Relaxed point defects in Ni3Ir (Pm-3m)

Each is one defect in a periodic cell, named by the atoms that it adds and removes. Nearby atoms may have rearranged, and its site needn't be the most stable one. Unless it was free, the lattice is the bulk crystal's, which may come from another functional.

One interstitial H atom (HIr9Ni27, net moment 30.4 μB), relaxed in r2SCAN with the lattice free:
37
Lattice="-10.8359 3.6006 -7.2066 7.2225 -10.8102 3.6014 10.834 -10.8082 10.8097" pbc="T T T"
Ni -5.419 -1.812 -3.605
Ir -7.193 -0.008 -3.602
Ni -1.808 -7.217 -1.804
Ni -1.811 -3.613 -1.755
Ni -3.621 -1.805 -1.795
Ni 1.806 -9.007 0.001
Ir 0.001 -7.215 -0.002
Ni -1.81 -5.419 0.002
Ir -0.001 -3.612 -0.002
Ni -1.81 -1.808 -0.001
Ir -0.003 -0.008 -0.002
Ni 1.808 -10.817 1.807
Ni 0.006 -9.012 1.808
Ni 3.61 -9.017 1.799
Ni 1.805 -7.22 1.8
Ni -0.01 -5.42 1.791
Ni 1.809 -3.611 1.751
Ir 3.613 -10.817 3.601
Ni 1.806 -9.012 3.598
Ni 5.414 -9.027 3.597
Ir 3.619 -7.215 3.601
Ni 1.806 -5.467 3.602
Ni 5.41 -14.425 5.394
Ni 3.617 -12.627 5.395
Ni 7.212 -12.614 5.394
Ni 5.42 -10.818 5.396
Ni 3.62 -9.01 5.397
Ni 7.212 -9.022 5.41
Ni 5.412 -7.214 5.41
Ir 7.188 -14.423 7.201
H 9.027 -14.421 7.204
Ni 9.025 -12.565 7.204
Ir 7.213 -10.817 7.205
Ir 7.218 -7.215 7.205
Ni 10.842 -16.228 9.013
Ni 9.027 -10.812 9.006
Ni 12.641 -16.224 10.807
